Relaxed point defects in Sr4Zr2TiO8Se2 (Pc)

Each is one defect in a periodic cell, named by the atoms that it adds and removes. Nearby atoms may have rearranged, and its site needn't be the most stable one. Unless it was free, the lattice is the bulk crystal's, which may come from another functional.

Ti in place of one O atom (O63Se16Sr32Ti9Zr16, charge +6), loosely relaxed in r2SCAN:
136
Lattice="-2.0763 0 11.5705 -1.0381 -11.7162 5.7852 16.2708 0 -0.0614" pbc="T T T"
O 3.787 -0.231 0.881
Sr 14.12 -1.481 1.25
O 11.892 -2.609 1.888
Sr 1.707 -1.464 1.889
Sr 5.693 -1.474 2.48
Se 6.307 -4.38 2.626
O -0.411 -0.126 2.778
O -0.44 -3.162 3.141
Se 8.941 -1.482 3.102
Sr 9.431 -4.402 3.213
O 3.287 -2.746 3.333
Zr 11.613 -1.436 3.605
O 13.624 -7.318 3.687
O 3.33 -5.602 3.789
O 13.685 -1.497 3.794
Sr 13.601 -4.462 3.989
Ti -0.668 -7.282 4.257
O 1.194 -7.249 4.471
Ti 15.435 -1.568 4.584
Sr 1.213 -4.484 4.808
O 1.036 -1.519 4.786
O 11.483 -8.968 4.857
O 11.522 -3.157 4.868
Zr 3.192 -7.326 4.994
Zr 3.128 -1.531 5.052
O 11.193 -6.109 5.241
O 11.385 -0.212 5.272
Sr 5.183 -10.247 5.398
O 15.29 -5.841 5.361
Sr 5.189 -4.415 5.4
O -0.892 -8.669 5.506
Se 5.844 -7.332 5.502
Se 5.799 -1.493 5.477
O -1.012 -11.623 5.741
O 15.157 -0.095 5.67
Sr 8.883 -7.273 5.906
O 15.025 -2.932 5.882
Se 8.519 -10.203 6.009
Sr 13.312 -7.7 6.106
Se 8.422 -4.371 6.068
Sr 8.934 -1.429 6.07
O 2.879 -8.992 6.232
O 2.893 -3.208 6.251
Zr 11.176 -10.404 6.375
Zr 11.058 -4.351 6.424
O 2.797 -6.105 6.664
O 2.817 -0.247 6.674
O 13.193 -10.193 6.792
O 13.045 -4.924 6.862
Sr 13.081 -1.329 6.986
Ti -1.275 -4.422 7.244
Ti -1.262 -10.434 7.444
O 0.589 -10.232 7.386
Sr 0.635 -7.391 7.384
O 0.543 -4.591 7.487
O 10.944 -2.642 7.668
Sr 0.647 -1.324 7.716
Zr 2.581 -10.251 7.936
Zr 2.626 -4.42 7.946
O 10.864 -11.358 8.203
O 11.964 -7.816 8.199
Sr 4.574 -7.337 8.238
O 14.645 -6.405 8.152
Sr 4.677 -1.487 8.266
Se 5.258 -10.245 8.406
Ti 12.767 -6.169 8.375
Se 5.29 -4.43 8.415
O 11.033 -5.375 8.517
O 14.605 -3.454 8.653
O -1.408 -9.058 8.844
Se 8.018 -7.327 8.796
Se 7.873 -1.402 8.859
Sr 8.38 -10.317 8.952
Sr 8.412 -4.307 9.043
O 2.218 -8.54 9.1
O 2.283 -2.731 9.114
Zr 10.524 -1.437 9.304
O 2.182 -11.545 9.535
Zr 10.422 -7.24 9.617
O 2.261 -5.621 9.608
O 12.635 -1.404 9.624
Sr 12.58 -10.404 9.866
Ti -1.672 -7.646 10.063
Sr 12.507 -3.866 10.148
O 13.073 -6.379 10.233
Sr 0.185 -4.278 10.439
O 0.018 -1.551 10.351
Ti -1.839 -1.327 10.424
Sr 0.104 -10.49 10.619
O 10.555 -8.985 10.56
O -0.096 -7.007 10.637
O 10.259 -3.083 10.606
Zr 2.07 -7.324 10.812
Zr 2.088 -1.453 10.821
O 10.37 -0.284 11.1
Sr 4.136 -10.291 11.192
Se 4.726 -7.357 11.223
O 10.202 -6.137 11.22
Sr 4.153 -4.399 11.202
Se 4.756 -1.448 11.263
O 14.1 -8.714 11.406
Se 7.356 -10.238 11.711
O 14.131 -2.68 11.654
Se 7.323 -4.387 11.795
Sr 7.765 -7.308 11.852
Sr 7.898 -1.478 11.863
O 1.781 -9.035 11.967
O 1.86 -3.151 12.015
Zr 10.023 -10.227 12.278
Zr 9.981 -4.326 12.345
O 1.826 -6.138 12.517
O 12.097 -4.291 12.589
O 12.053 -10.256 12.65
Sr 12.068 -7.392 12.689
O -0.494 -4.489 13.025
Ti -2.331 -10.26 13.197
O -0.441 -10.298 13.158
Ti -2.348 -4.294 13.325
O 9.741 -8.484 13.377
Sr -0.364 -7.353 13.375
Zr 1.592 -10.247 13.698
Zr 1.555 -4.424 13.677
O 9.743 -11.397 13.976
Sr 3.658 -7.314 14.046
O 9.704 -5.483 14.033
O -2.525 -5.963 14.116
Se 4.247 -10.265 14.183
O -2.5 -8.831 14.345
O -2.54 -11.672 14.429
Se 6.782 -7.316 14.581
Sr 7.373 -10.205 14.705
O 1.356 -8.564 14.882
Zr 9.467 -7.278 15.046
O 1.142 -11.502 15.315
Sr 11.63 -10.284 15.451
Sr -0.954 -10.201 16.332

Ti in place of one O atom (O63Se16Sr32Ti9Zr16, charge +3, atomic moments summing to 0.9 μB), loosely relaxed in r2SCAN:
136
Lattice="-2.0763 0 11.5705 -1.0381 -11.7162 5.7852 16.2708 0 -0.0614" pbc="T T T"
O 3.908 -0.238 0.896
Sr 14.118 -1.509 1.092
O 11.891 -2.664 1.798
Sr 1.639 -1.31 1.897
Sr 5.698 -1.455 2.479
Se 6.283 -4.367 2.625
O -0.324 -2.822 2.797
O 15.718 -5.613 2.924
Se 8.915 -1.438 3.077
Sr 9.475 -4.367 3.175
O 3.296 -2.705 3.284
Zr 11.518 -7.323 3.62
Zr 11.586 -1.55 3.551
O 13.687 -1.627 3.698
O 3.228 -5.615 3.766
O 13.593 -7.357 4.003
Sr 13.557 -4.486 4.223
Ti -0.809 -7.382 4.633
Ti -0.8 -1.624 4.566
O 1.085 -1.412 4.643
O 11.354 -9.041 4.722
O 11.371 -3.204 4.723
O 1.081 -7.229 4.753
Sr 1.094 -4.518 4.851
Zr 3.145 -7.33 4.998
Zr 3.104 -1.503 5.033
O 11.608 -0.176 5.184
O 11.331 -6.089 5.277
Sr 5.18 -10.279 5.396
Sr 5.163 -4.419 5.41
Se 5.814 -7.353 5.454
Se 5.791 -1.476 5.488
O -0.993 -8.862 5.705
O -1.002 -3.08 5.681
O 15.109 -0.269 5.693
O 15.135 -6.04 5.836
Se 8.366 -10.285 5.891
Se 8.351 -4.402 5.946
Sr 8.882 -7.337 6.055
Sr 8.939 -1.489 6.056
O 2.884 -9.023 6.204
O 2.891 -3.193 6.205
Zr 11.045 -10.221 6.452
Zr 11.024 -4.357 6.484
O 2.895 -6.088 6.68
O 2.746 -0.248 6.679
Sr 13.034 -7.372 6.806
O 13.083 -4.318 6.831
O 13.091 -10.075 6.871
Sr 13.096 -1.518 6.985
O 0.638 -10.389 7.348
Ti -1.27 -10.25 7.33
O 0.613 -4.553 7.446
Ti -1.304 -4.374 7.425
O 10.705 -8.481 7.544
Sr 0.745 -7.267 7.51
O 10.804 -2.603 7.567
Sr 0.575 -1.386 7.69
Zr 2.637 -10.237 7.928
Zr 2.628 -4.391 7.935
O 10.776 -11.533 8.032
O 10.724 -5.49 8.182
Sr 4.681 -7.301 8.263
Sr 4.646 -1.453 8.264
Se 5.317 -10.238 8.399
Se 5.304 -4.361 8.419
O -1.231 -8.683 8.479
O -1.504 -11.547 8.615
O -1.383 -2.927 8.561
O -1.581 -5.666 8.822
Sr 8.517 -10.254 8.886
Se 7.834 -7.316 8.874
Se 7.917 -1.371 8.855
Sr 8.418 -4.338 8.952
O 2.326 -8.543 9.08
O 2.277 -2.7 9.096
Zr 10.476 -7.238 9.242
O 12.584 -7.294 9.319
Zr 10.611 -1.45 9.33
O 2.241 -11.497 9.548
Sr 12.588 -10.831 9.571
O 2.286 -5.635 9.579
O 12.648 -1.69 9.555
Ti -1.652 -7.391 9.816
Sr 12.525 -4.371 9.76
Ti -1.856 -1.507 10.346
O 0.041 -1.358 10.417
Sr 0.089 -10.42 10.529
O 10.692 -8.979 10.46
Sr 0.145 -4.344 10.453
O 10.365 -3.134 10.523
O 0.073 -7.249 10.578
Zr 2.105 -7.339 10.833
Zr 2.083 -1.461 10.821
Ti 12.624 -8.338 10.973
O 10.289 -6.086 11.017
O 10.482 -0.166 10.96
Sr 4.153 -10.267 11.171
Sr 4.146 -4.431 11.198
Se 4.814 -7.361 11.259
Se 4.767 -1.491 11.253
O -2.019 -2.952 11.485
O 14.038 -0.11 11.486
Se 7.557 -10.237 11.705
O 13.866 -7.135 11.672
Se 7.36 -4.386 11.748
O 1.901 -9.092 11.949
Sr 7.985 -7.285 11.865
Sr 7.975 -1.473 11.873
O 1.814 -3.176 11.977
Zr 10.182 -10.195 12.237
Zr 10.032 -4.365 12.214
O 12.345 -9.789 12.311
O 1.873 -6.125 12.508
O 12.167 -4.382 12.471
O -0.501 -4.65 13.017
O -0.511 -10.173 13.067
Sr 11.89 -6.873 13.217
Ti -2.339 -4.25 13.293
Ti -2.346 -10.212 13.37
O 9.877 -8.514 13.439
Sr -0.477 -7.229 13.387
Zr 1.56 -10.228 13.676
Zr 1.518 -4.402 13.679
O 10.124 -11.444 13.849
O 9.844 -5.59 13.947
Sr 3.651 -7.294 14.028
Se 4.232 -10.242 14.171
O 13.595 -11.611 14.402
O -2.502 -8.787 14.52
Se 6.81 -7.296 14.611
Sr 7.429 -10.193 14.713
O 1.247 -8.541 14.852
O 1.157 -11.477 15.304
Sr 11.488 -10.266 15.727
Sr -0.956 -10.298 16.4

Ti in place of one O atom (O63Se16Sr32Ti9Zr16, charge +5, atomic moments summing to 0.9 μB), loosely relaxed in r2SCAN:
136
Lattice="-2.0763 0 11.5705 -1.0381 -11.7162 5.7852 16.2708 0 -0.0614" pbc="T T T"
O 3.825 -0.243 0.907
Sr 14.141 -1.49 1.222
O 11.886 -2.608 1.866
Sr 1.702 -1.443 1.867
Sr 5.702 -1.466 2.483
Se 6.304 -4.379 2.627
O -0.407 -0.096 2.786
O -0.426 -3.147 3.113
Se 8.929 -1.477 3.087
Sr 9.442 -4.398 3.197
O 3.286 -2.731 3.32
Zr 11.612 -1.452 3.599
O 13.623 -7.336 3.73
O 3.305 -5.597 3.792
O 13.68 -1.49 3.766
Sr 13.604 -4.46 4.041
Ti -0.698 -7.288 4.294
O 1.182 -7.298 4.473
Ti 15.432 -1.541 4.564
Sr 1.195 -4.454 4.819
O 11.484 -3.168 4.829
O 1.043 -1.509 4.778
O 11.46 -8.988 4.871
Zr 3.17 -7.325 4.997
Zr 3.124 -1.519 5.05
O 11.227 -6.129 5.271
O 11.372 -0.233 5.276
Sr 5.174 -10.249 5.4
O -0.953 -5.842 5.426
Sr 5.188 -4.408 5.404
Se 5.832 -7.33 5.497
Se 5.802 -1.484 5.47
O -0.914 -8.681 5.551
O 15.153 -0.08 5.656
O 15.039 -2.897 5.843
Sr 8.879 -7.282 5.916
Se 8.491 -10.219 6.013
Se 8.396 -4.38 6.031
Sr 8.943 -1.439 6.064
O 2.883 -9 6.229
Sr 13.25 -7.781 6.186
O 2.935 -3.206 6.24
Zr 11.143 -10.438 6.375
Zr 11.034 -4.362 6.426
O 2.779 -6.103 6.668
O 2.816 -0.251 6.683
O 13.172 -10.256 6.779
O 13.071 -4.734 6.845
Sr 13.085 -1.358 6.984
Ti -1.264 -4.339 7.303
Ti -1.262 -10.42 7.426
O 0.597 -10.279 7.362
Sr 0.601 -7.355 7.401
O 0.579 -4.451 7.441
O 10.904 -2.634 7.641
Sr 0.624 -1.356 7.72
Zr 2.58 -10.245 7.936
Zr 2.629 -4.404 7.946
O 10.825 -11.347 8.211
Sr 4.572 -7.335 8.237
O 14.755 -6.161 8.194
O 12.007 -7.888 8.339
Ti 12.831 -6.075 8.306
Sr 4.679 -1.488 8.267
Se 5.258 -10.24 8.409
O 10.972 -5.418 8.401
Se 5.295 -4.435 8.421
O 14.678 -3.236 8.649
O -1.411 -8.986 8.757
Se 8.036 -7.347 8.791
Se 7.864 -1.421 8.857
Sr 8.396 -10.318 8.973
Sr 8.441 -4.339 9.024
O 2.194 -8.534 9.095
O 2.32 -2.71 9.115
Zr 10.522 -1.46 9.3
O 2.184 -11.525 9.549
Zr 10.486 -7.253 9.584
O 2.224 -5.618 9.595
O 12.61 -1.431 9.632
Sr 12.545 -10.36 9.825
Ti -1.708 -7.649 10.098
Sr 12.508 -3.93 10.137
O 13.124 -6.433 10.289
O 0.043 -1.512 10.376
Ti -1.831 -1.367 10.378
Sr 0.158 -4.293 10.465
Sr 0.085 -10.476 10.624
O 10.487 -9.001 10.583
O 10.264 -3.118 10.587
O -0.111 -7.024 10.684
Zr 2.046 -7.323 10.816
Zr 2.099 -1.45 10.827
O 10.325 -0.323 11.109
Sr 4.131 -10.286 11.195
Se 4.721 -7.355 11.222
O 10.264 -6.127 11.208
Sr 4.147 -4.402 11.205
Se 4.769 -1.453 11.272
O 14.131 -8.796 11.399
O 14.161 -2.728 11.614
Se 7.343 -10.25 11.721
Sr 7.817 -7.333 11.841
Se 7.331 -4.42 11.785
Sr 7.892 -1.503 11.857
O 1.782 -9.041 11.968
O 1.854 -3.162 12.006
Zr 10.019 -10.244 12.279
Zr 9.995 -4.341 12.338
O 1.838 -6.136 12.523
O 12.044 -10.268 12.644
O 12.102 -4.273 12.59
Sr 12.074 -7.395 12.688
O -0.49 -4.517 13.027
Ti -2.339 -10.269 13.184
O -0.442 -10.318 13.184
Ti -2.348 -4.304 13.318
O 9.755 -8.499 13.401
Sr -0.371 -7.34 13.397
Zr 1.585 -10.251 13.705
Zr 1.55 -4.418 13.683
O 9.733 -11.404 13.995
Sr 3.661 -7.316 14.045
O 9.724 -5.497 14.038
O 13.733 -5.964 14.066
Se 4.248 -10.264 14.188
O -2.52 -8.855 14.347
O -2.555 -11.695 14.414
Se 6.795 -7.319 14.581
Sr 7.374 -10.218 14.71
O 1.365 -8.554 14.876
Zr 9.478 -7.286 15.061
O 1.166 -11.484 15.343
Sr 11.629 -10.307 15.451
Sr -0.972 -10.204 16.324
O 13.166 -11.667 17.228

Ti in place of one Se atom (O64Se15Sr32Ti9Zr16, charge +2, atomic moments summing to 1.6 μB), loosely relaxed in r2SCAN:
136
Lattice="-2.0763 0 11.5705 -1.0381 -11.7162 5.7852 16.2708 0 -0.0614" pbc="T T T"
O 4.024 -0.229 0.918
Sr 14.116 -1.514 1.156
O 11.845 -2.655 1.813
Sr 1.525 -1.49 1.872
Sr 5.806 -1.317 2.51
Se 6.329 -4.315 2.579
O -0.374 -3.056 2.898
Se 8.935 -1.376 3.068
Sr 9.477 -4.333 3.168
O 3.325 -2.689 3.285
Zr 11.639 -1.48 3.576
O 3.426 -5.6 3.804
O 13.669 -1.694 3.828
O 13.673 -7.532 3.862
Sr 13.636 -4.38 4.056
O 1.125 -7.209 4.38
Ti -0.797 -7.347 4.518
Ti -0.793 -1.47 4.524
O 1.137 -1.262 4.501
O 11.308 -9.022 4.731
O 11.294 -3.201 4.698
Sr 1.082 -4.466 4.785
Zr 3.044 -7.318 4.937
Zr 3.117 -1.463 5.016
O 11.445 -0.242 5.248
O 11.464 -6.117 5.258
Sr 5.135 -10.285 5.406
Sr 5.184 -4.409 5.35
Se 5.845 -1.513 5.499
O 15.243 -5.894 5.595
O 15.174 -0.019 5.573
Se 5.836 -7.336 5.655
O -0.835 -8.686 5.793
O -0.877 -2.808 5.793
Se 8.4 -10.259 5.997
Sr 9.279 -7.384 6.008
Se 8.397 -4.526 6.005
Sr 9.006 -1.539 6.061
O 2.92 -3.181 6.187
O 2.822 -8.958 6.261
Zr 11.124 -4.37 6.445
Zr 11.121 -10.265 6.463
O 2.616 -6.03 6.56
O 13.164 -4.172 6.64
O 13.163 -10.018 6.668
O 2.828 -0.282 6.711
Sr 13.094 -7.349 6.927
Sr 13.095 -1.45 6.945
Ti 14.933 -10.278 7.345
O 0.591 -10.576 7.408
Ti 14.917 -4.327 7.364
O 0.57 -4.387 7.503
O 10.825 -8.548 7.628
O 10.841 -2.672 7.611
Sr 0.39 -7.217 7.699
Sr 0.537 -1.383 7.68
Zr 2.504 -10.305 7.913
Zr 2.529 -4.342 7.893
O 10.935 -5.609 8.134
O 10.955 -11.461 8.164
Sr 3.861 -7.33 8.177
Ti 6.742 -7.196 8.153
Sr 4.756 -1.535 8.284
O 14.582 -11.715 8.449
Se 5.389 -9.887 8.405
Se 5.391 -4.696 8.352
O 14.627 -5.803 8.465
O -1.376 -8.921 8.668
O -1.498 -3.001 8.688
Se 7.9 -1.47 8.845
Sr 8.593 -10.169 8.966
Sr 8.67 -4.402 9.011
O 2.052 -8.638 9.118
O 2.46 -2.671 9.084
Zr 10.614 -7.326 9.341
Zr 10.592 -1.463 9.357
O 12.636 -7.552 9.544
O 2.304 -5.691 9.49
O 2.484 -11.481 9.597
O 12.624 -1.619 9.583
Sr 12.583 -10.243 9.848
Sr 12.572 -4.328 9.857
Ti 14.42 -1.464 10.238
Ti 14.392 -7.316 10.274
O 0.09 -1.345 10.337
O 0.024 -7.1 10.423
O 10.246 -8.996 10.512
O 10.35 -3.177 10.514
Sr 0.032 -10.286 10.552
Sr -0.033 -4.425 10.568
Zr 2.088 -1.47 10.82
Zr 2.003 -7.342 10.877
O 10.334 -6.087 10.985
O 10.396 -0.25 11.048
Se 4.792 -7.356 11.116
Sr 4.139 -4.425 11.143
Sr 4.21 -10.282 11.186
Se 4.8 -1.496 11.266
O 14.105 -0.011 11.34
O 14.033 -5.879 11.377
O -1.979 -8.68 11.572
O -1.964 -2.821 11.559
Se 7.386 -10.306 11.738
Sr 8.051 -7.378 11.748
Se 7.378 -4.463 11.731
Sr 7.953 -1.499 11.847
O 1.777 -3.205 11.931
O 1.809 -9.053 11.983
Zr 10.071 -10.252 12.261
Zr 10.069 -4.372 12.269
O 12.11 -10.085 12.453
O 1.847 -6.135 12.506
O 12.103 -4.191 12.492
Sr 12.051 -7.347 12.748
Ti 13.896 -4.416 13.15
O -0.44 -10.352 13.22
Ti -2.365 -10.24 13.192
O -0.447 -4.59 13.198
O 9.827 -8.512 13.39
Sr -0.503 -7.306 13.404
Zr 1.564 -10.284 13.71
Zr 1.553 -4.369 13.692
O 9.87 -11.444 13.944
O 9.94 -5.611 13.934
Sr 3.708 -7.289 14.067
O 13.629 -11.7 14.249
Se 4.254 -10.258 14.19
O 13.562 -5.85 14.257
O -2.519 -8.906 14.453
Se 6.878 -7.272 14.564
Sr 7.431 -10.234 14.761
O 1.37 -8.53 14.871
Zr 9.574 -7.329 15.116
O 1.225 -11.441 15.395
Sr 11.524 -10.234 15.62
Sr -1.048 -10.32 16.319

Ti in place of one Se atom (O64Se15Sr32Ti9Zr16, charge +4), relaxed in r2SCAN:
136
Lattice="-2.0763 0 11.5705 -1.0381 -11.7162 5.7852 16.2708 0 -0.0614" pbc="T T T"
O 4.106 -0.202 0.915
Sr 14.117 -1.513 1.155
O 11.848 -2.665 1.825
Sr 1.513 -1.519 1.878
Sr 5.841 -1.327 2.519
Se 6.368 -4.301 2.574
O -0.349 -3.078 2.9
Se 8.94 -1.356 3.066
Sr 9.493 -4.331 3.152
O 3.329 -2.725 3.297
Zr 11.621 -7.324 3.58
Zr 11.644 -1.482 3.575
O 3.549 -5.665 3.762
O 13.684 -1.675 3.822
O 13.654 -7.484 3.915
Sr 13.639 -4.378 4.05
O 1.137 -7.233 4.333
Ti -0.802 -7.34 4.505
Ti -0.786 -1.474 4.535
O 1.15 -1.296 4.507
O 11.327 -3.197 4.707
O 11.315 -9.015 4.762
Sr 1.075 -4.438 4.781
Zr 3.024 -7.312 4.897
Zr 3.138 -1.465 5.012
O 11.455 -0.228 5.239
O 11.42 -6.121 5.272
Sr 5.164 -10.281 5.404
Sr 5.228 -4.416 5.362
Se 5.862 -1.498 5.495
O 15.212 -0.022 5.592
O -0.986 -5.891 5.659
O -0.833 -8.678 5.787
O -0.899 -2.817 5.796
Se 5.897 -7.345 5.934
Se 8.398 -10.29 5.979
Sr 9.154 -7.367 6.025
Se 8.406 -4.475 5.989
Sr 9.009 -1.505 6.062
O 2.987 -3.161 6.217
O 2.808 -8.946 6.265
Zr 11.099 -4.365 6.433
Zr 11.1 -10.266 6.462
O 2.572 -5.958 6.469
O 13.142 -9.978 6.725
O 13.152 -4.217 6.655
O 2.82 -0.247 6.682
Sr 13.081 -7.334 6.866
Sr 13.086 -1.454 6.957
O 0.586 -10.621 7.377
Ti 14.92 -10.278 7.353
Ti 14.902 -4.317 7.365
O 0.567 -4.329 7.514
O 10.845 -2.69 7.635
O 10.673 -8.545 7.66
Sr 0.321 -7.214 7.663
Sr 0.524 -1.364 7.683
Zr 2.46 -10.337 7.89
Zr 2.503 -4.313 7.878
Sr 3.619 -7.343 8.055
O 10.859 -5.632 8.133
O 10.958 -11.457 8.169
Sr 4.767 -1.521 8.274
Se 5.485 -9.788 8.422
Se 5.456 -4.825 8.395
O 14.59 -11.712 8.462
O 14.646 -5.808 8.468
Ti 6.278 -7.303 8.559
O -1.326 -8.925 8.679
O -1.519 -2.998 8.691
Se 7.899 -1.483 8.849
Sr 8.683 -10.217 8.969
Sr 8.69 -4.374 8.991
O 1.995 -8.689 9.14
O 2.487 -2.673 9.095
Zr 10.718 -7.334 9.358
O 2.309 -5.715 9.444
Zr 10.59 -1.459 9.364
O 12.663 -7.587 9.495
O 2.518 -11.5 9.571
O 12.624 -1.616 9.592
Sr 12.608 -10.296 9.852
Sr 12.57 -4.293 9.853
Ti 14.412 -1.452 10.25
Ti 14.402 -7.311 10.275
O 0.092 -1.338 10.353
O 10.222 -8.954 10.539
O 0.032 -7.077 10.493
O 10.354 -3.171 10.527
Sr 0.054 -10.3 10.565
Sr -0.048 -4.384 10.56
Zr 1.982 -7.334 10.847
Zr 2.098 -1.461 10.818
Se 5.001 -7.347 10.863
O 10.351 -6.088 10.981
O 10.411 -0.228 11.05
Sr 4.217 -10.274 11.189
Sr 4.127 -4.443 11.154
Se 4.81 -1.513 11.264
O 14.075 -0.002 11.344
O 14.011 -5.885 11.358
O -1.986 -8.667 11.561
O -1.959 -2.821 11.567
Se 7.398 -10.268 11.717
Se 7.388 -4.497 11.693
Sr 7.941 -1.523 11.846
Sr 8.182 -7.371 11.872
O 1.78 -3.189 11.939
O 1.898 -9.016 11.994
Zr 10.077 -10.264 12.268
Zr 10.075 -4.369 12.271
O 12.12 -10.093 12.434
O 2.037 -6.098 12.444
O 12.11 -4.2 12.512
Sr 12.044 -7.348 12.783
Ti 13.899 -10.233 13.131
O -0.428 -10.266 13.237
O -0.417 -4.653 13.184
Ti -2.366 -4.431 13.211
O 9.855 -8.545 13.447
Sr -0.528 -7.335 13.386
Zr 1.582 -10.279 13.711
Zr 1.576 -4.369 13.679
O 9.879 -11.462 13.936
O 9.91 -5.638 13.916
Sr 3.693 -7.272 14.098
Se 4.276 -10.242 14.191
O 13.648 -11.688 14.253
O 13.57 -5.866 14.256
O -2.563 -8.891 14.445
Se 6.845 -7.274 14.59
Sr 7.431 -10.23 14.746
O 1.455 -8.526 14.89
O 1.239 -11.443 15.379
Sr 11.502 -10.225 15.628
Sr -1.074 -10.318 16.294

Ti in place of one Se atom (O64Se15Sr32Ti9Zr16, charge +6), relaxed in r2SCAN:
136
Lattice="-2.0763 0 11.5705 -1.0381 -11.7162 5.7852 16.2708 0 -0.0614" pbc="T T T"
O 3.935 -0.202 0.868
Sr 14.236 -1.303 1.157
O 11.59 -2.771 1.837
Sr 1.637 -1.309 1.907
Zr 3.637 -4.3 2.117
Se 6.42 -4.365 2.512
Sr 5.793 -1.414 2.47
O -0.285 -2.953 2.912
Se 8.934 -1.346 3.049
Sr 9.628 -4.264 3.155
O 3.363 -2.664 3.3
Zr 11.629 -1.448 3.549
Zr 11.745 -7.278 3.568
O 13.707 -7.268 3.67
O 3.437 -5.645 3.709
O 13.678 -1.666 3.697
Sr 13.695 -4.291 4.14
Ti -0.783 -7.25 4.52
O 1.103 -7.138 4.537
Ti -0.812 -1.466 4.529
O 11.38 -3.129 4.74
O 1.091 -1.324 4.691
O 11.467 -8.909 4.791
Sr 1.093 -4.404 4.791
Zr 3.102 -7.304 5.045
Zr 3.109 -1.479 5.024
O 11.4 -6.022 5.139
O 11.378 -0.206 5.217
Sr 5.23 -10.289 5.447
Sr 5.283 -4.382 5.372
Se 5.819 -7.35 5.478
Se 5.819 -1.413 5.474
O 15.178 -5.845 5.614
O 15.09 -0.031 5.585
O -1.005 -8.641 5.711
O -0.977 -2.845 5.757
Se 8.441 -10.248 5.912
Se 8.424 -4.424 5.861
Sr 9.016 -1.494 6.04
Sr 8.982 -7.329 6.117
O 2.865 -9.012 6.165
O 2.886 -3.164 6.197
Zr 11.112 -4.362 6.437
Zr 11.13 -10.214 6.509
O 2.98 -0.129 6.629
O 2.824 -6.085 6.664
O 13.133 -4.198 6.707
O 13.155 -10.087 6.755
Sr 13.099 -7.313 6.942
Sr 13.079 -1.526 6.968
O 0.605 -10.297 7.321
Ti -1.289 -10.174 7.424
Ti -1.321 -4.374 7.416
O 0.599 -4.491 7.464
Sr 0.545 -7.229 7.633
Sr 0.514 -1.5 7.633
O 10.775 -8.523 7.65
O 10.77 -2.713 7.66
Zr 2.587 -10.223 7.857
Zr 2.609 -4.367 7.899
O 10.974 -11.476 8.116
O 10.959 -5.637 8.09
Sr 4.64 -7.262 8.254
Sr 4.668 -1.41 8.267
Se 5.286 -10.178 8.441
Se 5.33 -4.336 8.438
O 14.729 -11.616 8.519
O 14.594 -5.804 8.469
O -1.405 -8.816 8.653
O -1.453 -3 8.668
Sr 8.441 -4.248 8.803
Se 7.857 -1.31 8.793
Sr 8.456 -10.131 8.928
Se 7.869 -7.152 8.953
O 2.385 -8.563 9.134
O 2.334 -2.699 9.099
Zr 10.626 -7.284 9.316
Zr 10.598 -1.506 9.366
O 2.177 -11.492 9.482
O 2.439 -5.671 9.53
O 12.623 -7.56 9.605
O 12.576 -1.763 9.717
Sr 12.626 -10.219 9.784
Sr 12.657 -4.407 9.762
O 0.067 -7.071 10.247
O 0.098 -1.201 10.241
Ti -1.841 -7.321 10.289
Ti -1.817 -1.471 10.315
Sr -0.032 -10.358 10.549
O 10.175 -8.935 10.597
Sr 0.022 -4.398 10.554
O 9.944 -3.155 10.573
Zr 1.951 -7.296 10.759
Zr 2.075 -1.413 10.781
Sr 3.747 -10.321 11.012
O 10.508 -5.994 11.015
O 10.36 -0.145 10.953
Sr 3.897 -4.356 11.121
Se 4.852 -1.538 11.251
Se 4.88 -7.318 11.363
O 14.083 -5.883 11.35
O 14.107 -0.03 11.369
O -1.874 -8.667 11.545
O -1.836 -2.809 11.58
Se 7.284 -10.18 11.824
Sr 7.97 -1.437 11.802
Sr 8.523 -7.254 11.871
O 1.775 -8.961 12.006
O 1.792 -3.111 11.953
Zr 10.202 -10.253 12.239
Zr 10.267 -4.288 12.253
O 12.148 -9.992 12.38
O 1.837 -6.007 12.372
O 12.152 -3.988 12.523
Sr 12.24 -7.365 12.678
Ti 5.835 -8.731 12.956
Ti 13.895 -10.285 13.141
O -0.405 -4.541 13.194
Ti -2.272 -4.279 13.229
O -0.474 -10.539 13.25
O 9.798 -8.622 13.494
Sr -0.517 -7.18 13.471
Zr 1.44 -10.243 13.69
O 9.504 -5.658 13.663
O 9.949 -11.528 13.899
Se 4.348 -10.088 14.128
Sr 3.23 -7.146 14.111
O 13.466 -11.678 14.255
O 13.647 -5.739 14.252
O -2.484 -8.888 14.409
Se 6.788 -7.323 14.566
Sr 7.913 -10.308 14.915
O 1.213 -8.543 14.85
O 1.499 -11.457 15.335
Sr 11.604 -10.22 15.669
Sr -1.03 -10.242 16.326
